Relaxed point defects in YTaO4 (P2/c)

Each is one defect in a periodic cell, named by the atoms that it adds and removes. Nearby atoms may have rearranged, and its site needn't be the most stable one. Unless it was free, the lattice is the bulk crystal's, which may come from another functional.

N in place of one O atom (NO47Ta12Y12, charge +3), loosely relaxed in r2SCAN:
72
Lattice="5.7101 -5.4592 -5.2748 5.7101 5.4592 -5.2748 3.9272 0 10.5397" pbc="T T T"
O 9.805 0.427 -8.39
Ta 8.39 -1.663 -6.56
Y 10.812 1.291 -6.534
O 9.529 -0.39 -5.762
O 7.062 3.129 -5.331
O 7.222 -2.534 -5.229
O 9.447 2.536 -5.188
O 12.026 0.457 -4.794
O 6.906 0.523 -4.732
Y 5.537 -1.225 -4.041
Y 10.676 -1.23 -3.974
Ta 8.12 1.709 -3.952
Y 5.399 4.081 -3.985
N 6.784 -4.474 -3.06
O 4.162 0.43 -3.109
O 9.263 0.469 -3.147
O 8.853 -2.541 -2.729
O 6.805 2.5 -2.69
O 4.019 3.056 -2.562
O 9.212 3.072 -2.556
O 4.092 -2.34 -2.505
O 6.76 5.231 -2.273
O 6.617 -0.602 -2.176
O 11.734 -0.427 -2.123
Y 5.349 1.312 -1.405
Ta 2.661 -1.616 -1.307
Ta 7.924 -1.623 -1.307
Y 10.429 1.312 -1.333
Ta 7.944 3.799 -1.285
O 9.06 -0.401 -0.538
O 14.096 -0.44 -0.536
O 3.529 -0.143 -0.284
O 6.503 -2.445 -0.2
O 6.546 3.16 -0.092
O 8.891 -3.008 0.044
O 11.607 -2.398 -0.046
O 8.865 2.449 0.008
O 4 2.484 0.017
O 6.357 0.465 0.443
O 11.451 0.488 0.544
O 1.015 0.49 0.852
Ta 2.828 1.372 1.05
Ta 7.529 -3.796 1.259
Y 5.072 -1.299 1.32
Y 10.099 -1.258 1.34
Ta 7.506 1.699 1.299
Ta 12.635 1.693 1.324
O 8.68 -5.003 2.099
O 8.7 0.491 2.067
O 3.784 0.35 2.223
O 6.205 -3.03 2.514
O 6.14 2.423 2.548
O 11.293 -3.057 2.606
O 11.334 2.474 2.611
O 8.573 -2.408 2.695
O 8.533 3.073 2.673
O 6.109 -0.415 3.134
O 11.105 -0.467 3.223
Y 9.695 -4.132 3.92
Ta 7.235 -1.648 3.945
Y 9.759 1.315 3.932
Ta 7.198 3.81 3.934
Y 4.734 1.282 4.02
O 8.411 -0.411 4.727
O 3.289 -0.38 4.789
O 5.901 -2.379 5.203
O 8.251 2.394 5.344
O 8.294 -3.02 5.366
O 5.751 0.428 5.829
Y 4.374 -1.262 6.623
Ta 6.909 1.661 6.62
O 5.387 -0.391 8.51

N in place of one O atom (NO47Ta12Y12, charge +2, atomic moments summing to 0.7 μB), loosely relaxed in r2SCAN:
72
Lattice="5.7101 -5.4592 -5.2748 5.7101 5.4592 -5.2748 3.9272 0 10.5397" pbc="T T T"
O 9.91 0.477 -8.411
Ta 8.398 -1.661 -6.596
Y 10.914 1.24 -6.534
O 9.58 -0.431 -5.787
O 7.161 -2.492 -5.292
O 7.059 3.079 -5.348
O 9.425 2.444 -5.218
O 12.035 0.421 -4.751
O 6.93 0.459 -4.779
Y 5.537 -1.238 -4.062
Y 10.688 -1.255 -3.978
Ta 8.106 1.668 -3.961
Y 5.504 4.165 -3.964
O 9.292 0.475 -3.153
O 4.15 0.435 -3.134
N 7.655 -2.966 -2.658
O 6.768 2.41 -2.706
O 4.01 3.078 -2.607
O 9.122 3.091 -2.578
O 4.126 -2.356 -2.515
O 8.801 -2.194 -2.53
O 6.557 -0.46 -2.225
O 11.708 -0.481 -2.122
O 6.645 5.054 -2.134
Y 5.299 1.311 -1.403
Ta 2.677 -1.659 -1.322
Y 10.392 1.291 -1.299
Ta 7.797 3.824 -1.312
Ta 7.618 -1.377 -1.016
O 14.052 -0.456 -0.541
O 9.087 -0.377 -0.455
O 3.629 -0.258 -0.319
O 11.561 -2.433 -0.068
O 6.476 3.026 -0.069
O 6.334 -2.425 0
O 3.869 2.415 -0.02
O 8.758 -2.978 0.05
O 8.85 2.403 0.073
O 6.565 0.245 0.303
O 1.075 0.399 0.486
O 11.494 0.457 0.539
Ta 2.604 1.322 0.933
Ta 7.5 -3.796 1.322
Y 10.106 -1.275 1.344
Ta 7.524 1.642 1.301
Ta 12.654 1.681 1.316
Y 4.924 -1.303 1.398
O 8.678 -5.019 2.091
O 8.696 0.454 2.122
O 3.684 0.495 2.192
O 6.111 2.352 2.513
O 6.178 -3.064 2.605
O 11.289 -3.066 2.592
O 11.348 2.419 2.602
O 8.542 -2.4 2.688
O 8.51 3.042 2.666
O 6.05 -0.426 3.138
O 11.145 -0.446 3.178
Y 9.705 -4.182 3.907
Ta 7.208 -1.655 3.949
Y 9.769 1.308 3.943
Ta 7.192 3.773 3.943
Y 4.657 1.267 4.051
O 8.389 -0.416 4.727
O 3.275 -0.439 4.773
O 5.894 -2.384 5.228
O 8.282 -3.025 5.336
O 8.235 2.388 5.319
O 5.732 0.425 5.813
Y 4.351 -1.299 6.591
Ta 6.909 1.661 6.595
O 5.426 -0.452 8.429

N in place of one O atom (NO47Ta12Y12, charge +1), loosely relaxed in r2SCAN:
72
Lattice="5.7101 -5.4592 -5.2748 5.7101 5.4592 -5.2748 3.9272 0 10.5397" pbc="T T T"
O 9.883 0.468 -8.484
Ta 8.398 -1.654 -6.605
Y 11.02 1.226 -6.64
O 9.618 -0.466 -5.822
O 7.056 -2.371 -5.346
O 7.095 2.943 -5.285
O 9.46 2.353 -5.224
O 12.085 0.417 -4.787
O 6.917 0.392 -4.746
Ta 8.122 -3.885 -4.056
Y 5.564 -1.29 -3.952
Y 10.668 -1.292 -3.968
Y 5.517 4.15 -4.024
Ta 8.067 1.612 -3.93
O 9.313 0.434 -3.178
O 4.108 0.419 -3.118
O 6.805 -3.166 -2.773
O 6.772 2.33 -2.654
O 9.16 -2.399 -2.617
O 4.015 3.07 -2.619
O 9.135 3.055 -2.613
O 4.1 -2.451 -2.539
O 6.655 4.995 -2.248
O 6.648 -0.491 -2.139
O 11.744 -0.434 -2.128
Ta 7.797 3.787 -1.366
Ta 7.851 -1.689 -1.347
Y 5.265 1.247 -1.309
Y 10.371 1.285 -1.341
Ta 2.859 -1.798 -1.176
O 1.573 -0.234 -1.242
O 4.062 -0.545 -0.515
O 9 -0.452 -0.541
O 14.081 -0.422 -0.548
O 6.496 -2.434 -0.081
O 11.598 -2.391 -0.053
O 6.484 3.069 -0.071
O 8.865 -3.063 0.035
O 3.729 2.371 0.012
O 8.863 2.423 0.037
N 1.438 0.262 0.124
O 6.372 0.443 0.524
O 11.411 0.515 0.549
Ta 7.51 -3.791 1.283
Y 10.076 -1.252 1.305
Ta 7.524 1.679 1.311
Ta 12.61 1.717 1.33
Y 5.026 -1.287 1.359
O 8.745 -4.976 2.087
O 3.632 0.451 2.09
O 8.722 0.485 2.114
O 6.192 -3.053 2.573
O 11.279 -3.043 2.584
O 6.19 2.398 2.581
O 11.319 2.642 2.591
O 8.536 -2.343 2.673
O 8.555 3.104 2.662
O 11.187 -0.388 3.135
O 6.04 -0.406 3.184
Y 9.66 -4.026 3.921
Y 4.655 1.298 3.945
Ta 7.208 3.805 3.936
Ta 7.212 -1.624 3.963
Y 9.78 1.291 3.957
O 3.265 -0.442 4.698
O 8.398 -0.422 4.761
O 5.869 -2.369 5.208
O 8.225 -3.022 5.342
O 8.258 2.391 5.306
O 5.685 0.44 5.902
Y 4.282 -1.289 6.499
Ta 6.916 1.684 6.599

N in place of one O atom (NO95Ta24Y24, charge -1), relaxed in r2SCAN:
144
Lattice="-6.3044 0 10.5463 -4.5215 10.9185 -5.2682 -4.5215 -10.9185 -5.2682" pbc="T T T"
O -7.966 -3.08 -7.941
N -7.935 2.437 -7.928
O -8.133 -0.477 -7.373
Ta -6.931 -1.666 -6.583
Y -9.461 1.303 -6.598
Ta -6.97 3.742 -6.624
O -5.743 -5.92 -5.781
O -10.866 -0.453 -5.78
O -5.755 -0.457 -5.778
O -5.724 4.99 -5.816
O -8.262 -2.386 -5.298
O -8.262 3.096 -5.251
O -5.913 -8.549 -5.245
O -5.895 -3.078 -5.226
O -5.903 2.379 -5.213
O -5.902 7.849 -5.23
O -8.411 -5.002 -4.742
O -8.412 0.458 -4.74
Y -4.672 -1.265 -3.95
Y -4.689 4.187 -3.979
Y -4.668 9.653 -3.957
Y -4.627 -6.753 -3.91
Ta -7.225 -3.793 -3.942
Y -9.786 -1.267 -3.948
Ta -7.234 1.672 -3.937
Y -9.788 4.19 -3.942
Ta -7.229 7.13 -3.946
O -6.054 -10.461 -3.152
O -6.044 -5 -3.146
O -11.16 0.461 -3.147
O -6.047 0.456 -3.141
O -6.048 5.917 -3.148
O -8.561 -3.07 -2.663
O -3.447 -3.056 -2.678
O -3.445 2.383 -2.672
O -6.222 -7.827 -2.609
O -11.314 -2.378 -2.589
O -6.196 -2.376 -2.592
O -8.563 2.386 -2.644
O -11.307 3.076 -2.601
O -6.196 3.08 -2.586
O -6.193 8.537 -2.592
O -8.714 -5.902 -2.109
O -3.582 -5.849 -2.084
O -8.714 -0.449 -2.105
O -3.595 -0.446 -2.111
O -8.71 5.009 -2.103
O -3.596 5.006 -2.114
Ta -7.53 -7.116 -1.314
Y -10.087 -4.175 -1.309
Y -4.962 -4.177 -1.314
Ta -12.651 -1.663 -1.307
Ta -7.53 -1.659 -1.31
Ta -2.411 -1.661 -1.319
Y -10.098 1.291 -1.295
Y -4.965 1.286 -1.315
Ta -7.525 3.797 -1.305
Ta -2.406 3.798 -1.316
Y -4.964 6.735 -1.314
Ta -7.522 9.258 -1.312
O -6.347 -5.905 -0.514
O -11.458 -0.452 -0.52
O -1.229 -0.451 -0.525
O -6.344 -0.448 -0.513
O -11.459 5.023 -0.522
O -6.34 5.012 -0.512
O -6.492 -8.524 0.033
O -8.861 -7.841 -0.036
O -11.607 -3.069 0.049
O -6.496 -3.066 0.045
O -8.862 -2.377 -0.028
O -3.744 -2.379 -0.038
O -11.602 2.428 0.048
O -6.484 2.39 0.045
O -8.848 3.077 -0.021
O -3.747 3.082 -0.035
O -6.491 7.848 0.044
O -8.857 8.539 -0.03
O -9.008 -5 0.526
O -3.91 -4.986 0.544
O -14.121 0.426 0.508
O -9.005 0.459 0.528
O -3.898 0.457 0.524
O -9.004 5.92 0.523
Ta -7.819 -9.249 1.313
Y -10.378 -6.738 1.328
Ta -12.938 -3.796 1.326
Ta -7.828 -3.786 1.325
Y -10.399 -1.258 1.333
Y -5.264 -1.274 1.321
Ta -12.979 1.676 1.349
Ta -7.815 1.667 1.324
Ta -2.709 1.67 1.318
Y -10.39 4.173 1.326
Y -5.263 4.186 1.322
Ta -7.826 7.129 1.326
O -11.752 -5.008 2.123
O -6.641 -4.994 2.12
O -11.768 0.438 2.135
O -6.633 0.453 2.122
O -11.744 5.923 2.102
O -6.635 5.921 2.119
O -9.15 -8.532 2.589
O -9.158 -3.071 2.608
O -4.041 -3.068 2.603
O -9.125 2.377 2.615
O -4.05 2.388 2.6
O -9.158 7.843 2.605
O -11.905 -2.394 2.686
O -6.792 -2.378 2.678
O -11.796 3.073 2.72
O -6.775 3.079 2.678
O -9.304 10.465 3.149
O -9.301 -5.911 3.16
O -4.189 -0.452 3.159
O -9.304 -0.449 3.161
O -9.282 5.01 3.154
Y -10.705 1.294 3.94
Y -10.671 -9.638 3.964
Ta -8.109 -7.128 3.958
Y -10.679 -4.194 3.965
Y -5.564 -4.178 3.96
Ta -8.126 -1.66 3.958
Y -5.561 1.282 3.957
Ta -8.114 3.794 3.958
Y -10.693 6.705 3.967
O -6.937 -0.45 4.753
O -6.927 5.007 4.757
O -9.465 -7.862 5.195
O -9.456 -2.382 5.237
O -9.441 3.081 5.243
O -9.455 8.523 5.238
O -7.087 -3.064 5.312
O -7.08 2.385 5.315
O -9.591 -5.007 5.795
O -9.603 0.457 5.795
O -4.484 0.454 5.789
O -9.592 5.906 5.8
Ta -8.417 -3.788 6.594
Y -5.863 -1.275 6.592
Ta -8.422 1.668 6.592
O -7.234 0.455 7.387
O -7.383 3.079 7.945
O -7.383 -2.384 7.951

N in place of one O atom (NO95Ta24Y24, atomic moments summing to 0.8 μB), relaxed in r2SCAN:
144
Lattice="-6.3044 0 10.5463 -4.5215 10.9185 -5.2682 -4.5215 -10.9185 -5.2682" pbc="T T T"
O -7.965 -3.083 -7.94
N -7.841 2.401 -7.947
O -8.129 -0.477 -7.376
Ta -6.933 -1.673 -6.583
Y -9.478 1.257 -6.555
Ta -6.983 3.823 -6.539
O -5.735 -5.914 -5.79
O -10.859 -0.455 -5.778
O -5.759 -0.452 -5.782
O -5.729 5.011 -5.784
O -8.263 -2.39 -5.299
O -8.282 3.092 -5.26
O -5.891 -8.534 -5.237
O -5.896 -3.078 -5.229
O -5.904 2.402 -5.201
O -5.901 7.845 -5.225
O -8.41 -5.008 -4.743
O -8.406 0.456 -4.73
Y -4.627 -6.725 -3.953
Y -4.683 9.63 -3.95
Ta -7.226 -3.797 -3.945
Y -9.784 -1.281 -3.94
Y -4.672 -1.274 -3.949
Ta -7.22 1.668 -3.927
Y -9.796 4.193 -3.931
Y -4.67 4.185 -3.944
Ta -7.23 7.126 -3.942
O -6.041 -5.008 -3.154
O -6.03 -10.464 -3.143
O -11.16 0.453 -3.148
O -6.042 0.452 -3.135
O -6.046 5.913 -3.146
O -8.557 -3.075 -2.663
O -3.446 -3.063 -2.676
O -3.444 2.386 -2.668
O -6.153 -7.854 -2.592
O -11.311 -2.383 -2.587
O -6.192 -2.385 -2.591
O -8.554 2.388 -2.648
O -11.31 3.073 -2.602
O -6.19 3.076 -2.576
O -6.197 8.531 -2.588
O -8.699 -5.916 -2.11
O -3.608 -5.863 -2.088
O -8.707 -0.452 -2.107
O -3.596 -0.449 -2.111
O -8.709 5.012 -2.101
O -3.59 5.008 -2.108
Ta -7.507 -7.129 -1.321
Y -10.081 -4.183 -1.311
Y -4.974 -4.171 -1.311
Ta -12.646 -1.664 -1.311
Ta -7.522 -1.663 -1.309
Ta -2.414 -1.663 -1.315
Y -10.077 1.281 -1.316
Y -4.962 1.281 -1.304
Ta -7.524 3.801 -1.301
Ta -2.404 3.797 -1.315
Y -4.966 6.735 -1.309
Ta -7.528 9.254 -1.308
O -6.34 -5.91 -0.512
O -6.339 -0.451 -0.511
O -1.233 -0.451 -0.521
O -11.48 -0.432 -0.506
O -11.466 5.019 -0.519
O -6.339 5.012 -0.506
O -6.487 -8.537 0.036
O -8.848 -7.842 -0.044
O -11.606 -3.067 0.042
O -6.493 -3.069 0.048
O -8.857 -2.382 -0.032
O -3.743 -2.384 -0.031
O -11.571 2.419 0.035
O -8.852 3.083 -0.019
O -3.734 3.076 -0.032
O -6.493 7.845 0.046
O -8.858 8.533 -0.029
O -6.49 2.388 0.051
O -9.007 -5.001 0.523
O -3.888 -5.007 0.529
O -14.152 0.427 0.511
O -9.004 0.457 0.523
O -3.88 0.454 0.529
O -9.012 5.913 0.531
Ta -7.821 -9.258 1.312
Y -10.38 -6.735 1.314
Ta -12.935 -3.794 1.324
Ta -7.827 -3.789 1.324
Y -10.378 -1.275 1.326
Y -5.266 -1.272 1.325
Ta -12.913 1.604 1.251
Ta -7.83 1.672 1.329
Ta -2.689 1.663 1.318
Y -10.397 4.19 1.315
Y -5.26 4.181 1.326
Ta -7.824 7.122 1.326
O -11.752 -5.006 2.119
O -6.643 -5 2.124
O -11.729 0.434 2.114
O -6.64 0.46 2.121
O -11.757 5.918 2.121
O -6.639 5.912 2.123
O -9.156 -8.528 2.575
O -9.156 -3.066 2.603
O -4.041 -3.069 2.606
O -9.174 2.391 2.605
O -4.017 2.39 2.597
O -9.154 7.846 2.606
O -11.904 -2.389 2.682
O -6.791 -2.379 2.679
O -11.962 3.07 2.698
O -6.796 3.075 2.68
O -9.302 -5.903 3.146
O -9.303 -0.446 3.165
O -4.183 -0.449 3.16
O -9.314 5.006 3.159
O -9.306 10.468 3.158
Y -10.688 -9.634 3.938
Ta -8.118 -7.118 3.937
Y -10.676 -4.182 3.955
Y -5.567 -4.177 3.961
Ta -8.121 -1.657 3.959
Y -10.708 1.277 3.963
Y -5.56 1.284 3.953
Ta -8.129 3.797 3.958
Y -10.679 6.734 3.964
O -6.935 -0.446 4.754
O -6.942 5.009 4.751
O -9.449 -7.877 5.175
O -9.452 -2.382 5.24
O -9.457 3.075 5.24
O -9.453 8.533 5.239
O -7.084 -3.062 5.318
O -7.089 2.388 5.31
O -9.589 -5.009 5.792
O -4.484 0.45 5.785
O -9.612 0.457 5.795
O -9.595 5.91 5.798
Ta -8.415 -3.784 6.595
Y -5.862 -1.274 6.59
Ta -8.426 1.668 6.588
O -7.241 0.454 7.381
O -7.384 3.076 7.941
O -7.383 -2.384 7.952
